Relaxed surfaces of RuGa2 (Fddd)

Miller indices refer to the conventional cell with roughly a = 8.2 Å, b = 4.7 Å, c = 8.7 Å. A slab's termination, or an adsorbate's site, needn't be the most stable one. Unless it was free, the lattice is the bulk crystal's, which may come from another functional.

A (111) slab (16 Ga and 8 Ru atoms), relaxed in r2SCAN:
24
Lattice="4.7263 0 0 1.1815 4.7992 0 0 0 28.9001" pbc="T T F"
Ga 1.151 3.331 7.396
Ga 2.626 0.734 7.984
Ru 3.515 3.074 8.429
Ru 4.702 0.153 9.437
Ga 1.185 2.348 9.702
Ga 3.514 4.46 10.549
Ga 3.571 1.888 10.914
Ga 1.194 3.836 11.821
Ru 1.179 1.296 12.153
Ru 3.546 3.271 13.057
Ga 3.531 0.727 13.359
Ga 1.158 2.696 14.284
Ga 1.206 0.139 14.616
Ga 3.559 2.107 15.541
Ru 4.725 4.363 15.843
Ru 1.185 1.539 16.747
Ga 2.351 3.797 17.079
Ga 3.518 0.946 17.986
Ga 4.757 3.174 18.351
Ga 1.179 0.486 19.198
Ru 2.388 2.682 19.463
Ru 4.756 4.56 20.471
Ga 4.463 2.101 20.916
Ga 2.394 4.303 21.504

A (001) slab (16 Ga and 8 Ru atoms), relaxed in r2SCAN:
24
Lattice="4.7262 0 0 2.3631 4.0931 0 0 0 29.6134" pbc="T T F"
Ga 2.385 1.378 7.115
Ga 4.704 2.715 7.115
Ru 0 0 7.29
Ga 1.204 0.672 9.367
Ru 3.545 2.047 9.395
Ga 5.886 3.421 9.367
Ga 4.727 1.385 11.547
Ga 2.362 2.708 11.547
Ru 2.363 0 11.56
Ga 3.545 0.66 13.721
Ru 1.182 2.047 13.722
Ga 3.544 3.433 13.721
Ru 0 0 15.891
Ga 2.363 1.386 15.892
Ga 4.727 2.707 15.892
Ga 1.181 0.662 18.066
Ru 3.545 2.047 18.053
Ga 5.909 3.431 18.066
Ru 2.363 0 20.218
Ga 4.704 1.375 20.246
Ga 2.385 2.718 20.246
Ru 1.182 2.047 22.323
Ga 3.523 0.669 22.498
Ga 3.567 3.424 22.498

A (311) slab (20 Ga and 10 Ru atoms), relaxed in r2SCAN:
30
Lattice="4.9425 0 0 1.5529 7.4514 0 0 0 24.1486" pbc="T T F"
Ga 4.192 4.791 7.301
Ga 2.77 7.282 7.251
Ru 5.151 2.354 7.434
Ga 2.719 1.881 7.468
Ga 1.648 4.361 7.852
Ru 5.302 6.983 7.885
Ga 0.248 0.867 9.53
Ga 3.979 3.249 9.533
Ru 2.888 5.809 9.497
Ga 5.349 5.44 10.041
Ga 2.698 0.496 10.061
Ru 1.55 2.975 10.132
Ru 4.029 1.826 11.81
Ga 2.896 4.327 11.79
Ga 1.753 6.786 11.8
Ga 1.564 1.468 12.348
Ru 4.231 6.427 12.339
Ga 5.364 3.926 12.359
Ru 1.767 5.278 14.016
Ga 4.009 0.306 14.088
Ga 2.911 2.814 14.108
Ga 4.281 5.005 14.616
Ga 3.069 7.387 14.618
Ru 5.372 2.444 14.651
Ru 2.957 1.271 16.264
Ga 1.67 3.893 16.296
Ru 3.109 5.899 16.715
Ga 5.54 6.373 16.681
Ga 4.068 3.462 16.848
Ga 0.548 0.972 16.897

A (011) slab (20 Ga and 10 Ru atoms), relaxed in r2SCAN:
30
Lattice="4.9425 0 0 0 8.1863 0 0 0 22.722" pbc="T T F"
Ga 2.363 0.464 7.002
Ga 4.835 5.676 7.002
Ga 4.906 2.525 7.196
Ga 2.434 3.615 7.196
Ru 2.377 6.141 7.368
Ru 4.848 8.185 7.368
Ga 3.726 1.356 9.238
Ga 1.255 4.784 9.238
Ru 1.31 2.077 9.304
Ru 3.781 4.063 9.304
Ga 3.8 6.765 9.327
Ga 1.329 7.561 9.327
Ru 2.683 0.002 11.361
Ga 0.212 0.72 11.361
Ga 2.683 2.694 11.361
Ga 0.212 3.445 11.361
Ga 2.683 5.42 11.361
Ru 0.212 6.137 11.361
Ru 4.056 2.077 13.418
Ru 1.584 4.063 13.418
Ga 1.565 6.765 13.395
Ga 4.037 7.561 13.395
Ga 1.639 1.356 13.484
Ga 4.11 4.784 13.484
Ru 2.988 6.141 15.354
Ru 0.517 8.185 15.354
Ga 0.46 2.525 15.526
Ga 2.931 3.615 15.526
Ga 3.002 0.464 15.72
Ga 0.531 5.676 15.72
